Relaxed surfaces of Ca5V3O13 (P63/m)

Miller indices refer to the conventional cell with roughly a = 9.7 Å, c = 7.0 Å. A slab's termination, or an adsorbate's site, needn't be the most stable one. Unless it was free, the lattice is the bulk crystal's, which may come from another functional.

A (10-11) slab with CH3 added as an adsorbate (CCa20H3O52V12, net moment 1 μB), relaxed in r2SCAN+U with the first 23 atoms held:
88
Lattice="9.8695 0 0 4.9348 10.9755 0 0 0 26.8808" pbc="T T F"
O 5.697 9.232 6.299
Ca 14.053 10.667 7.209
O 4.645 4.309 7.415
O 8.261 9.786 7.351
O 2.857 2.004 7.511
V 6.705 9.297 7.652
Ca 4.664 6.517 7.818
O 9.281 2.051 7.887
V 3.852 3.062 8.307
Ca 7.153 3.09 8.339
O 10.511 8.509 8.285
O 13.446 8.655 8.292
O 12.173 6.255 8.436
O 7.502 0.637 8.459
O 6.603 7.778 8.535
O 5.875 10.443 8.674
Ca 9.804 10.733 8.679
V 11.969 7.883 8.837
O 5.217 2.137 8.935
O 6.956 5.143 9.328
Ca 1.313 1.642 9.455
Ca 8.556 6.996 9.563
O 2.913 3.495 9.69
V 7.624 0.736 10.198
O 4.579 6.397 10.164
Ca 4.899 8.793 10.346
O 3.241 0.595 10.451
O 7.614 2.41 10.534
O 11.958 7.902 10.551
Ca 12.29 5.486 10.736
V 6.038 5.633 10.688
O 9.028 8.966 10.692
O 6.168 0.075 10.809
O 9.853 5.418 10.786
O 13.914 10.934 10.843
Ca 4.844 2.167 11.267
O 7.036 6.795 11.418
O 10.63 2.498 11.49
V 8.126 10.182 11.476
O 5.704 4.343 11.722
O 6.533 9.663 11.789
Ca 8.65 3.805 12.131
Ca 10.96 9.15 12.254
O 3.215 3.294 12.592
O 3.905 8.646 12.657
V 1.64 2.752 12.917
O 8.98 10.478 12.923
O 12.461 6.185 12.973
Ca 4.939 10.739 13.144
O 8.605 1.837 13.394
O 5.808 2.117 13.431
Ca 7.246 7.494 13.612
O 9.702 7.512 13.639
V 3.577 7.351 13.703
O 10.568 3.922 13.752
O 7.589 5.048 13.837
O 1.616 1.346 13.91
O 11.967 10.588 13.891
Ca 4.864 4.172 14.016
V 7.137 1.309 14.086
O 5.051 6.582 14.197
O 6.557 9.422 14.645
Ca 10.987 5.856 14.883
Ca 3.416 0.27 15.048
O 12.53 7.85 15.075
Ca 9.763 2.369 15.527
V 7.624 5.147 15.548
O 3.945 2.457 15.63
O 14.434 10.973 15.554
O 7.376 1.623 15.762
O 3.135 5.104 15.907
O 7.346 6.777 15.907
Ca 12.456 9.944 16.047
O 6.178 4.359 16.14
O 9.14 4.613 16.08
V 5.803 9.883 16.124
Ca 4.989 6.469 16.504
V 3.063 3.538 16.704
O 10.335 10.828 16.679
O 1.505 3.008 16.935
O 6.989 10.739 16.911
O 4.9 8.675 16.965
Ca 5.666 2.241 17.079
H 9.221 9.108 17.148
C 9.906 9.84 17.596
H 10.756 9.256 18.01
O 4.037 3.507 18.074
H 9.384 10.265 18.461

A (10-11) slab with CH3 added as an adsorbate (CCa20H3O52V12, net moment 1 μB), relaxed in r2SCAN+U with the first 23 atoms held:
88
Lattice="9.8695 0 0 4.9348 10.9755 0 0 0 26.8808" pbc="T T F"
O 5.697 9.232 6.299
Ca 14.053 10.667 7.209
O 4.645 4.309 7.415
O 8.261 9.786 7.351
O 2.857 2.004 7.511
V 6.705 9.297 7.652
Ca 4.664 6.517 7.818
O 9.281 2.051 7.887
V 3.852 3.062 8.307
Ca 7.153 3.09 8.339
O 10.511 8.509 8.285
O 13.446 8.655 8.292
O 12.173 6.255 8.436
O 7.502 0.637 8.459
O 6.603 7.778 8.535
O 5.875 10.443 8.674
Ca 9.804 10.733 8.679
V 11.969 7.883 8.837
O 5.217 2.137 8.935
O 6.956 5.143 9.328
Ca 1.313 1.642 9.455
Ca 8.556 6.996 9.563
O 2.913 3.495 9.69
V 7.63 0.739 10.199
O 4.585 6.383 10.186
Ca 4.902 8.805 10.343
O 3.256 0.585 10.42
O 7.614 2.412 10.534
O 11.943 7.902 10.547
Ca 12.283 5.487 10.744
V 6.049 5.619 10.696
O 9.039 8.945 10.731
O 6.187 0.061 10.826
O 9.852 5.413 10.77
O 13.942 10.966 10.829
Ca 4.842 2.157 11.273
O 7.064 6.778 11.41
O 10.637 2.522 11.498
V 8.134 10.189 11.471
O 5.759 4.307 11.725
O 6.541 9.679 11.781
Ca 8.642 3.825 12.131
Ca 10.968 9.13 12.281
O 3.222 3.359 12.591
O 13.755 8.681 12.581
V 1.65 2.79 12.921
O 8.982 10.521 12.908
O 12.341 6.308 12.964
Ca 4.915 10.765 13.149
O 8.562 1.89 13.427
O 5.736 2.02 13.484
V 3.599 7.384 13.637
Ca 7.26 7.521 13.57
O 10.563 3.948 13.765
O 1.66 1.375 13.893
O 7.579 5.062 13.854
O 9.684 7.69 13.944
O 12.074 10.583 13.942
Ca 4.929 4.157 14.023
O 5.047 6.528 14.042
V 7.126 1.306 14.141
O 6.248 9.313 14.551
Ca 10.965 5.911 14.871
Ca 3.595 0.481 15.017
H 10.287 9.377 15.005
O 12.746 7.892 15.109
C 9.659 8.484 15.102
H 8.648 8.811 15.397
Ca 9.749 2.481 15.542
O 9.583 0.153 15.64
V 7.599 5.235 15.561
O 3.986 2.617 15.677
O 7.355 1.689 15.808
O 7.274 6.864 15.862
O 3.07 5.215 15.965
H 10.012 7.957 16.015
O 9.123 4.728 16.11
V 5.835 9.936 16.088
Ca 12.61 9.965 16.149
O 6.159 4.459 16.166
Ca 4.911 6.643 16.389
O 5.642 0.173 16.613
O 7.222 10.62 16.718
V 3.045 3.649 16.75
O 1.506 3.042 16.943
O 4.876 8.829 17.016
Ca 5.694 2.448 17.2
O 3.992 3.63 18.137

A (10-11) slab with CH3 added as an adsorbate (CCa20H3O52V12, net moment 1 μB), relaxed in r2SCAN+U with the first 23 atoms held:
88
Lattice="9.8695 0 0 4.9348 10.9755 0 0 0 26.8808" pbc="T T F"
O 5.697 9.232 6.299
Ca 14.053 10.667 7.209
O 4.645 4.309 7.415
O 8.261 9.786 7.351
O 2.857 2.004 7.511
V 6.705 9.297 7.652
Ca 4.664 6.517 7.818
O 9.281 2.051 7.887
V 3.852 3.062 8.307
Ca 7.153 3.09 8.339
O 10.511 8.509 8.285
O 13.446 8.655 8.292
O 12.173 6.255 8.436
O 7.502 0.637 8.459
O 6.603 7.778 8.535
O 5.875 10.443 8.674
Ca 9.804 10.733 8.679
V 11.969 7.883 8.837
O 5.217 2.137 8.935
O 6.956 5.143 9.328
Ca 1.313 1.642 9.455
Ca 8.556 6.996 9.563
O 2.913 3.495 9.69
V 7.624 0.736 10.198
O 4.58 6.397 10.164
Ca 4.898 8.793 10.346
O 3.241 0.595 10.45
O 7.613 2.41 10.535
O 11.958 7.901 10.551
Ca 12.29 5.485 10.736
V 6.038 5.633 10.688
O 9.028 8.967 10.689
O 6.168 0.074 10.808
O 9.853 5.417 10.785
O 13.914 10.934 10.843
Ca 4.844 2.167 11.267
O 7.037 6.794 11.419
O 10.63 2.503 11.489
V 8.127 10.182 11.474
O 5.705 4.342 11.723
O 6.533 9.665 11.786
Ca 8.648 3.808 12.133
Ca 10.961 9.149 12.252
O 3.216 3.294 12.591
O 3.907 8.642 12.655
V 1.639 2.754 12.916
O 8.982 10.478 12.919
O 12.46 6.183 12.972
Ca 4.937 10.739 13.142
O 8.606 1.841 13.396
O 5.809 2.114 13.43
Ca 7.245 7.491 13.614
O 9.703 7.508 13.631
V 3.577 7.349 13.701
O 10.569 3.923 13.754
O 7.586 5.046 13.841
O 1.616 1.346 13.906
O 11.978 10.586 13.883
Ca 4.866 4.17 14.017
V 7.138 1.308 14.085
O 5.049 6.579 14.197
O 6.555 9.422 14.641
Ca 10.986 5.858 14.885
Ca 3.414 0.268 15.045
O 12.53 7.848 15.073
Ca 9.762 2.371 15.527
O 9.504 0.001 15.556
O 3.944 2.453 15.629
V 7.623 5.146 15.553
O 7.374 1.618 15.762
O 3.134 5.1 15.907
O 7.343 6.776 15.911
Ca 12.462 9.941 16.043
O 6.178 4.354 16.144
O 9.14 4.614 16.082
V 5.803 9.881 16.123
Ca 4.987 6.467 16.505
V 3.063 3.533 16.703
O 10.335 10.816 16.664
O 1.506 3.001 16.935
O 6.994 10.727 16.913
O 4.892 8.675 16.959
H 9.212 9.076 17.02
Ca 5.661 2.231 17.079
C 9.906 9.771 17.512
H 10.756 9.15 17.876
O 4.037 3.501 18.072
H 9.394 10.133 18.41
